Relaxed structures: amorphous C78H22 at 2.392 g/cm³

A learned potential made each cell by melting and quenching, and DFT then relaxed it at 0 K.

A cell of the glass, at a fixed density (C92H26), relaxed in r2SCAN+rVV10:
118
Lattice="9.226 0 0 0 9.226 0 0 0 9.226" pbc="T T T"
H 3.917 1.278 0.241
C 0.963 8.668 0.159
C 3.432 3.324 0.411
C 0.598 2.225 0.468
H 7.939 9.047 0.455
H 3.276 7.557 0.556
C 1.968 1.74 0.679
C 4.959 3.435 0.67
H 1.913 6.301 0.694
C 0.381 7.493 0.772
C 5.883 8.843 0.804
C 5.066 5.972 0.907
H 7.893 5.355 0.959
C 2.155 5.321 1.06
C 7.19 0.169 1.158
C 1.628 0.363 1.19
H 0.196 4.458 1.211
C 7.35 1.682 1.335
C 5.483 4.671 1.321
C 3.62 8.214 1.323
C 8.9 1.733 1.579
C 2.663 2.753 1.667
H 3.01 5.442 1.719
C 5.076 2.434 1.805
C 2.87 9.163 1.801
C 0.982 4.774 1.888
C 5.513 6.889 1.883
C 4.999 8.267 1.864
H 7.419 8.939 2.107
C 0.569 0.637 2.247
C 0.375 7.251 2.215
C 6.192 1.91 2.304
C 6.322 4.842 2.45
C 3.772 2.198 2.529
C 1.553 3.414 2.554
H 8.016 3.602 2.595
C 0.483 2.17 2.74
C 0.394 5.958 2.746
C 3.595 0.741 2.799
C 6.225 6.198 2.822
C 4.886 0.006 3.069
C 0.16 8.503 3.104
H 8.308 8.595 3.188
C 7.3 4.038 3.284
H 4.418 4.433 3.345
H 3.508 5.872 3.284
C 5.948 1.021 3.535
H 3.785 2.712 3.49
H 2.572 7.602 3.529
H 6.859 0.471 3.739
H 6.828 3.2 3.788
C 1.912 3.681 3.997
C 3.904 5.138 4.002
C 0.142 2.136 4.127
C 9.028 5.748 4.079
C 3.825 9.222 4.114
C 5.967 6.486 4.201
C 8.063 4.79 4.361
H 7.47 7.922 4.376
C 2.907 8.121 4.425
C 2.808 4.471 4.712
C 0.479 8.205 4.689
C 1.073 2.956 4.784
C 4.866 5.871 4.827
C 6.634 7.454 4.849
H 7.728 0.995 4.871
C 8.622 1.534 5.046
C 5.367 1.559 4.957
H 3.388 7.398 5.07
C 4.207 0.884 5.22
C 0.315 6.698 5.16
C 1.784 8.717 5.151
H 8.937 8.728 5.224
H 1.343 6.323 5.317
H 4.988 3.505 5.613
C 7.76 4.508 5.736
C 5.631 2.675 5.992
H 7.775 0.052 6.127
C 0.896 2.949 6.125
C 2.677 4.554 6.111
C 4.542 6.15 6.148
C 6.25 7.849 6.103
C 2.007 0.392 6.162
C 3.293 1.037 6.34
C 9.129 1.862 6.426
C 6.922 3.395 6.424
C 8.961 6.536 6.58
C 6.958 8.866 6.657
C 8.248 5.306 6.778
C 3.532 5.418 6.847
C 5.215 7.19 6.8
C 1.674 3.838 6.869
C 0.927 0.712 7.146
C 7.942 2.401 7.201
H 5.67 4.93 7.34
C 4.997 2.371 7.395
C 3.745 1.786 7.499
C 6.381 4.2 7.679
C 9.21 7.389 7.709
H 1.396 1.37 7.849
C 6.634 0.176 7.861
C 0.627 8.712 8.012
C 7.213 1.429 8.072
C 7.727 4.756 8.102
C 1.506 3.97 8.232
C 3.563 5.435 8.229
C 5.038 7.444 8.156
C 8.243 3.335 8.426
C 5.76 3.11 8.577
C 5.743 8.579 8.704
C 0.397 3.223 8.846
C 3.21 1.942 8.95
C 4.515 6.296 8.873
C 8.955 6.779 9.003
C 2.645 4.524 9.064
C 7.134 2.393 9.157
C 7.874 5.79 9.194
H 6.964 6.396 9.192

A cell of the glass, at a fixed density (C92H26), relaxed in r2SCAN+rVV10:
118
Lattice="9.226 0 0 0 9.226 0 0 0 9.226" pbc="T T T"
C 6.834 7.361 0.066
C 6.238 4.221 0.25
C 5.306 7.151 0.155
C 0.878 0.161 0.327
C 8.601 0.092 0.379
C 1.66 3.176 0.415
C 3.996 3.505 0.394
C 8.577 3.961 0.439
C 9.19 7.007 0.485
C 3.159 0.397 0.607
C 5.632 0.821 0.747
C 8.041 7.873 0.943
C 5.102 4.054 0.989
C 7.405 4.451 0.986
C 2.235 6.461 1.034
C 2.817 3.313 1.087
C 0.452 3.35 1.221
C 1.92 0.134 1.338
C 4.349 0.489 1.292
C 8.17 1.185 1.331
C 4.733 6.823 1.45
C 0.923 6.805 1.479
C 6.737 1.165 1.807
C 3.485 6.477 1.823
C 9.029 2.133 1.898
H 0.714 4.015 2.047
H 6.535 2.187 2.115
H 2.765 3.484 2.133
C 6.949 4.911 2.307
C 5.4 4.286 2.394
C 5.685 7.263 2.442
C 8.061 7.604 2.445
C 4.34 0.043 2.61
C 6.936 6.488 2.748
C 1.995 9.028 2.711
H 5.655 3.301 2.806
C 0.273 7.203 2.825
C 5.543 8.539 2.86
C 6.615 0.338 3.141
C 3.474 5.785 3.081
C 4.263 4.704 3.269
C 9.134 2.34 3.381
H 0.155 6.316 3.446
C 7.698 8.634 3.417
C 3.233 9.061 3.354
H 2.03 1.686 3.492
H 3.819 2.677 3.462
C 7.497 4.299 3.513
C 1.103 8.227 3.655
H 8.753 1.43 3.847
C 1.365 2.438 3.874
H 5.411 1.892 3.98
C 8.406 3.445 3.998
C 3.599 3.587 4.044
C 2.401 6.034 3.988
C 2.057 3.705 4.114
C 6.69 6.263 4.189
C 6.163 1.193 4.323
C 1.591 5.038 4.336
C 6.632 4.95 4.463
C 2.135 7.367 4.5
H 4.277 7.878 4.72
C 3.317 8.361 4.676
H 6.984 1.749 4.761
C 7.636 8.304 4.828
C 0.638 9.063 4.867
H 0.726 5.219 4.962
H 5.708 0.596 5.114
C 6.609 7.31 5.13
C 1.631 2.822 5.366
C 3.941 3.326 5.45
C 8.55 3.493 5.424
H 4.263 5.897 5.403
H 1.653 7.188 5.459
C 6.262 4.171 5.552
C 8.596 8.985 5.555
C 1.607 0.182 5.877
C 2.978 9.152 5.948
C 2.862 2.844 6.143
C 0.46 3.171 6.125
C 5.109 3.641 6.092
C 5.701 7.317 6.133
C 7.453 3.839 6.172
C 4.528 6.427 6.307
H 8.616 6.997 6.412
H 3.672 6.998 6.667
C 8.819 0.117 6.939
H 6.936 1.609 7.044
H 1.541 5.908 6.953
C 0.894 0.365 7.091
H 4.733 5.69 7.077
C 5.972 8.276 7.14
C 3.672 0.129 7.235
H 7.613 5.957 7.348
C 8.196 6.87 7.403
C 2.837 2.952 7.544
C 0.486 3.286 7.532
C 5.133 3.525 7.491
C 7.471 3.934 7.531
C 5.101 0.006 7.576
C 7.221 7.964 7.921
C 1.355 6.227 7.976
C 7.966 0.055 8.127
C 7.055 1.252 8.065
C 4.003 3.272 8.227
C 6.255 3.961 8.15
C 1.499 0.353 8.341
C 1.65 3.056 8.25
C 8.616 3.751 8.269
C 2.901 0.387 8.407
C 0.11 6.694 8.364
C 5.776 0.831 8.629
H 3.347 5.824 8.564
H 7.514 2.013 8.672
H 5.143 6.33 8.682
C 2.384 6.172 8.897
H 4.709 7.959 8.988
H 7.125 6.319 9.212

A cell of the glass, at a fixed density (C92H26), relaxed in r2SCAN+rVV10:
118
Lattice="9.226 0 0 0 9.226 0 0 0 9.226" pbc="T T T"
C 3.747 5.783 0.04
H 6.761 9.001 0.054
C 4.81 0.604 0.184
C 1.436 1.329 0.353
H 6.781 1.463 0.354
C 4.17 1.899 0.372
H 6.759 2.909 0.392
C 6.243 0.562 0.606
C 1.836 3.841 0.596
C 7.377 3.773 0.592
C 7.27 6.079 0.687
C 0.459 8.14 0.843
C 0.522 0.363 0.934
C 1.085 2.639 0.871
H 1.426 7.649 0.934
H 4.337 9.121 0.857
C 6.55 4.897 1.128
C 2.926 6.014 1.15
C 4.852 7.37 1.274
C 1.831 5.098 1.367
C 7.339 7.216 1.444
C 9.111 2.4 1.482
C 4.247 2.623 1.478
H 3.827 3.608 1.518
C 8.789 1.057 1.616
H 3.358 0.491 1.865
C 8.163 3.365 1.942
C 3.64 7.09 1.905
C 8.697 7.592 2.017
C 6.103 7.844 2.026
C 6.316 0.196 2.077
C 5.766 4.675 2.202
C 0.743 5.229 2.301
C 7.79 0.61 2.622
H 5.204 5.48 2.649
H 2.066 8.201 2.613
C 4.81 2.269 2.787
C 0.228 3.994 2.79
C 9.176 6.326 2.795
C 3.655 0.208 2.863
C 7.227 2.905 2.919
C 5.177 0.759 2.997
C 3.089 8.019 2.977
H 1.805 1.243 3.071
C 5.861 3.409 3.058
H 5.957 7.503 3.058
C 8.44 8.617 3.19
H 0.208 8.927 3.529
C 2.744 1.193 3.631
C 3.528 2.448 3.561
C 7.724 1.827 3.757
C 0.688 3.193 3.801
C 8.568 6.035 4.008
C 3.178 3.602 4.193
H 2.165 6.667 4.253
C 5.637 0.68 4.432
C 9.065 2.209 4.392
C 5.615 4.002 4.425
H 4.984 7.088 4.421
C 2.833 7.521 4.394
C 7.647 8.168 4.39
H 8.849 5.125 4.511
C 1.795 3.75 4.61
C 4.249 4.522 4.599
C 7.684 6.856 4.771
H 0.975 8.445 4.835
C 6.834 1.412 4.883
H 4.823 0.711 5.126
C 2.432 0.78 5.079
C 4.116 7.004 5.072
C 6.824 9.114 5.143
C 1.996 8.553 5.194
C 3.796 5.58 5.341
C 6.475 3.852 5.504
H 3.376 0.846 5.625
C 0.086 1.907 5.723
C 1.56 4.41 5.805
C 6.937 6.364 5.915
H 4.324 7.597 5.959
C 1.505 1.549 6.101
C 6.821 2.422 6.061
C 2.598 5.38 6.081
C 6.551 5.058 6.286
H 2.049 2.425 6.442
C 6.367 8.697 6.505
C 1.906 8.443 6.739
H 8.974 8.816 6.653
C 8.267 2.337 6.77
C 0.529 4.502 6.829
C 6.371 7.31 6.879
C 5.651 1.875 6.964
C 5.599 0.45 7.143
C 2.206 6.219 7.078
C 1.584 0.572 7.297
C 8.749 3.698 7.427
C 2.772 7.494 7.37
C 0.536 8.696 7.396
C 4.651 2.75 7.507
C 5.762 5.16 7.456
H 3.697 0.589 7.622
H 8.182 1.607 7.589
C 0.952 5.704 7.631
C 4.814 4.149 7.776
C 5.709 6.516 7.908
C 4.514 0.041 8.057
C 9.128 6.475 8.278
C 3.812 7.935 8.305
C 2.174 1.294 8.425
C 3.338 2.352 8.422
H 1.369 5.218 8.546
C 8.182 4.26 8.649
C 3.744 4.609 8.573
C 9.181 7.906 8.584
H 8.135 8.236 8.63
C 2.808 3.652 8.852
C 8.259 5.653 8.934
C 4.714 6.875 8.999
H 3.12 8.251 9.129

A cell of the glass, at a fixed density (C92H26), relaxed in r2SCAN+rVV10:
118
Lattice="9.226 0 0 0 9.226 0 0 0 9.226" pbc="T T T"
C 0.983 3.927 0.023
C 6.3 7.92 0.011
C 8.256 0.861 0.139
H 5.639 4.979 0.149
H 3.173 4.792 0.284
C 3.193 2.699 0.537
C 5.172 4.166 0.68
C 3.5 0.22 0.92
C 3.717 4.08 0.875
C 7.449 1.475 1.04
C 3.926 1.648 1.022
H 8.832 8.273 0.954
C 7.665 5.514 1.111
C 3.958 6.925 1.086
C 7.28 2.978 1.17
C 5.864 3.16 1.187
C 0.311 3.904 1.215
C 8.094 4.076 1.261
C 6.005 8.534 1.32
H 4.707 6.228 1.467
C 4.464 8.338 1.488
C 6.317 0.816 1.78
C 5.169 1.986 1.787
C 2.675 6.703 1.792
C 2.266 9.189 1.759
C 1.887 7.84 2.032
H 0.765 3.402 2.06
C 7.212 6.347 2.191
H 1.972 1.968 2.304
C 3.233 4.347 2.261
C 6.865 7.676 2.25
C 1.573 0.977 2.366
C 2.397 5.483 2.426
H 4.287 8.373 2.551
C 0.671 7.664 2.7
C 9.023 8.759 2.868
C 0.327 0.784 2.99
H 7.536 5.921 3.137
C 4.603 2.462 3.245
C 3.33 3.347 3.204
C 7.615 8.529 3.24
C 6.744 0.599 3.255
C 1.412 5.437 3.442
C 0.519 6.529 3.525
H 5.59 4.351 3.581
C 7.401 1.817 3.81
C 8.809 1.702 3.881
C 5.512 0.284 4.006
C 4.486 1.194 3.979
C 5.473 3.397 4.127
C 2.392 3.268 4.256
C 1.474 4.412 4.447
C 6.818 2.874 4.457
H 2.655 6.476 4.471
C 5.316 8.215 4.491
C 8.857 6.699 4.606
C 7.81 7.816 4.556
C 3.331 0.938 4.665
H 4.193 5.708 4.75
H 6.265 6.328 4.769
C 2.384 1.958 4.89
C 4.056 7.85 4.888
C 6.439 7.381 4.964
C 0.06 2.079 5.084
C 3.525 6.473 5.113
C 3.116 8.843 5.107
H 8.154 8.595 5.245
C 7.546 3.607 5.437
C 1.249 1.44 5.452
C 4.852 3.665 5.51
H 3.821 4 5.496
C 0.776 4.774 5.625
C 9.058 5.853 5.663
C 1.069 0.208 6.028
H 4.867 2.718 6.05
C 7.06 4.729 6.049
C 2.059 8.51 5.966
C 8.625 2.862 6.114
C 5.654 4.705 6.178
C 6.43 7.729 6.386
C 3 6.3 6.496
H 6.246 8.779 6.547
H 0.136 9.196 6.502
H 4.075 0.476 6.709
H 7.929 0.872 6.689
C 0.577 3.77 6.708
H 1.457 3.14 6.777
C 8.023 5.754 6.757
C 2.262 7.438 6.917
C 5.144 5.581 7.042
C 7.961 1.849 7.176
C 7.364 7.031 7.244
C 5.863 6.768 7.342
H 3.62 1.931 7.529
C 6.485 2.13 7.549
H 6.176 3.162 7.529
C 3.796 5.684 7.62
C 4.105 0.965 7.679
C 5.614 1.145 7.853
H 3.369 4.729 7.921
H 6.098 0.206 8.027
C 0.312 4.372 8.057
C 8.567 5.303 8.073
C 1.582 7.397 8.294
C 2.994 7.863 8.256
C 8.865 1.832 8.448
C 1.661 0.446 8.517
C 5.355 7.323 8.524
C 3.131 0.089 8.585
C 1.146 1.73 8.595
C 0.829 8.594 8.609
H 1.354 6.421 8.692
C 3.98 6.884 8.747
C 7.666 7.506 8.687
H 8.579 2.781 8.834
C 1.888 2.754 9.133
C 8.05 6.089 9.159
C 8.673 8.631 9.151

A cell of the glass, at a fixed density (C93H26), relaxed in r2SCAN+rVV10:
119
Lattice="9.2585 0 0 0 9.2585 0 0 0 9.2585" pbc="T T T"
C 6.68 7.132 0.047
C 3.625 4.683 0.073
C 4.067 3.32 0.276
C 8.421 2.895 0.424
C 0.071 4.098 0.432
C 6.196 5.67 0.448
C 4.613 5.805 0.353
H 7.392 3.205 0.587
C 7.689 0.04 0.72
H 2.119 6.924 0.866
C 0.817 1.232 0.965
C 7.368 8.054 1.043
C 4.729 8.572 1.135
C 5.651 1.742 1.223
C 4.895 3.1 1.337
H 2.188 8.976 1.35
C 4.731 0.593 1.647
C 8.946 2.002 1.557
C 0.104 4.911 1.661
C 6.899 5.233 1.696
C 4.216 6.269 1.695
C 1.523 0.451 1.781
C 7.974 0.894 1.926
H 1.85 3.037 2.026
C 8.271 5.662 1.997
C 4.152 7.589 2.034
C 6.679 1.508 2.257
C 5.031 3.992 2.432
H 3.315 1.847 2.503
H 9.159 2.565 2.456
C 1.244 5.04 2.515
C 7.509 7.884 2.539
C 6.417 4.413 2.639
C 4.226 5.238 2.705
C 8.482 6.812 2.715
C 3.952 1.036 2.878
C 1.769 3.679 2.904
H 6.525 7.706 2.994
C 8.241 9.128 3.085
C 1.476 6.273 3.187
C 0.451 7.221 3.189
C 3.373 7.931 3.203
H 2.772 3.725 3.313
C 1.528 0.407 3.36
C 3.017 9.227 3.42
C 6.288 1.709 3.537
H 7.027 4.19 3.502
C 4.929 1.735 3.832
C 0.353 8.642 3.757
H 7.688 0.221 3.927
C 3.776 5.65 3.913
C 2.749 6.74 3.876
C 0.997 2.949 4.049
C 1.276 1.637 4.299
H 0.339 4.866 4.438
H 7.86 2.866 4.467
C 7.091 2.141 4.721
H 7.041 6.585 4.652
H 6.256 8.933 4.691
H 2.478 7.052 4.888
C 4.812 2.302 5.139
C 0.552 4.007 5.107
H 5.087 4.562 5.086
H 7.663 1.341 5.204
H 6.913 4.817 5.179
C 4.099 4.989 5.189
H 5.031 7.852 5.264
C 0.065 8.537 5.335
C 3.107 3.906 5.506
C 6.007 8.262 5.517
C 6.037 2.644 5.639
C 7.04 7.136 5.591
C 1.454 1.224 5.709
C 3.515 2.634 5.657
C 1.796 4.416 5.768
H 3.441 8.867 5.816
C 8.352 7.799 5.95
C 0.829 0.162 6.238
C 8.707 4.504 6.219
C 7.177 4.733 6.234
C 2.735 1.598 6.437
C 4.035 5.899 6.393
C 3.477 0.219 6.72
H 7.853 0.705 6.736
C 1.604 5.456 6.65
C 6.329 3.558 6.761
C 6.649 6.185 6.816
C 5.98 9.056 6.777
C 2.758 6.265 6.934
C 0.164 5.344 7.039
C 4.883 0.48 7.166
H 5.391 3.933 7.177
C 5.107 6.296 7.169
C 7.314 0.054 7.427
C 8.185 8.045 7.434
H 8.426 2.344 7.545
H 6.84 3.075 7.584
C 2.748 2.283 7.779
C 1.127 9.23 7.761
C 2.663 8.78 7.888
C 7.516 6.786 7.992
C 2.948 7.201 8.093
C 5 1.457 8.217
C 8.837 5.955 8.229
C 0.244 8.122 8.155
C 1.555 2.674 8.42
C 8.517 1.892 8.532
C 3.905 2.323 8.507
C 4.483 6.936 8.45
C 7.377 0.818 8.744
C 0.709 1.363 8.677
C 0.588 6.928 8.671
H 3.033 9.223 8.814
H 6.53 4.986 8.917
C 6.055 1.448 9.073
C 1.334 3.888 9.061
C 2.312 5.01 9.128
C 1.961 6.531 9.114
C 5.331 7.908 9.16

A cell of the glass, at a fixed density (C92H26), relaxed in r2SCAN+rVV10:
118
Lattice="9.226 0 0 0 9.226 0 0 0 9.226" pbc="T T T"
C 5.826 0.303 0.138
C 1.011 9.157 0.124
H 6.873 0.617 0.199
C 4.343 2.088 0.246
C 6.908 6.2 0.177
C 0.01 6.905 0.168
C 5.695 5.546 0.277
C 0.17 3.936 0.481
C 1.359 1.448 0.559
C 0.105 2.397 0.635
C 6.627 3.282 0.758
C 2.656 5.201 0.924
C 8.244 6.012 0.923
H 3.282 8.472 0.865
C 0.863 7.848 1.01
C 3.05 3.891 1.132
C 5.837 4.391 1.174
H 8.21 0.854 1.428
C 8.748 4.708 1.357
C 5.233 0.373 1.509
H 1.856 1.409 1.526
C 4.42 1.507 1.524
C 8.385 1.889 1.749
C 7.13 2.636 1.819
H 7.987 6.587 1.783
H 6.065 7.004 1.935
C 2.103 5.915 2.025
H 7.892 8.454 2.049
C 1.586 7.334 2.235
C 3.098 3.283 2.379
H 8.529 4.391 2.359
C 5.848 4.446 2.537
H 2.415 8.009 2.498
H 0.549 9.21 2.466
C 3.824 2.064 2.624
C 5.254 8.81 2.645
H 4.211 5.704 2.738
C 6.093 7.592 2.846
C 7.548 8.12 3.031
C 9.026 1.819 3.069
C 6.632 3.278 3.066
H 8.362 6.122 3.121
C 1.837 5.146 3.21
C 0.526 0.689 3.272
C 2.288 3.835 3.332
C 5.039 5.342 3.351
H 5.948 2.607 3.614
C 8.498 7.075 3.636
H 7.516 9 3.672
C 4.591 0.097 3.758
C 4.098 1.411 3.836
C 0.8 7.189 3.767
H 2.125 1.924 3.879
C 7.718 3.583 4.04
C 5.595 6.654 3.966
C 8.83 2.833 4.072
H 4.609 4.764 4.17
C 1.211 5.822 4.251
C 2.018 2.872 4.375
C 0.932 0.311 4.54
H 7.517 4.347 4.757
C 4.447 7.098 4.836
C 7.946 6.708 4.925
C 1.083 8.197 4.865
C 4.307 8.499 4.895
C 6.619 6.459 5.002
C 0.713 2.803 5.082
C 3.989 1.979 5.151
H 7.951 0.11 5.434
C 3.054 2.922 5.42
C 0.626 1.301 5.607
C 0.813 5.346 5.577
C 4.06 6.269 5.859
C 8.67 6.037 5.974
C 8.426 0.857 6.07
C 0.994 3.909 6.143
C 6.317 5.683 6.117
C 4.21 9.059 6.119
C 4.504 1.199 6.242
C 1.192 7.826 6.24
C 5.03 5.355 6.422
H 3.175 6.518 6.428
C 1.561 0.979 6.717
C 2.441 3.388 6.723
C 0.666 6.51 6.733
C 7.58 5.357 6.788
C 6.982 2.981 6.94
C 7.569 1.647 6.983
C 7.887 3.968 6.978
H 4.119 8.416 6.966
C 5.569 3.123 7.116
C 1.709 8.862 7.061
C 4.746 4.204 7.231
C 5.05 1.778 7.31
C 0.078 3.744 7.284
C 2.093 2.065 7.452
H 5.876 8.593 7.5
C 8.292 0.715 7.562
H 0.185 2.724 7.59
H 7.616 5.847 7.746
C 3.409 4.096 7.914
C 0.535 5.982 8.204
H 2.564 6.186 8.196
C 0.392 4.625 8.422
C 2.138 8.672 8.44
C 5.801 8.246 8.544
C 5.083 1.344 8.645
C 8.874 9.107 8.582
C 3.185 5.497 8.745
C 4.515 7.522 8.703
C 2.228 2.133 8.787
C 6.99 7.437 8.789
C 8.288 7.905 8.806
H 8.762 2.13 8.975
H 6.95 3.15 8.976
C 4.515 6.179 8.952
C 3.277 8.266 9.021
C 3.327 3.104 9.138
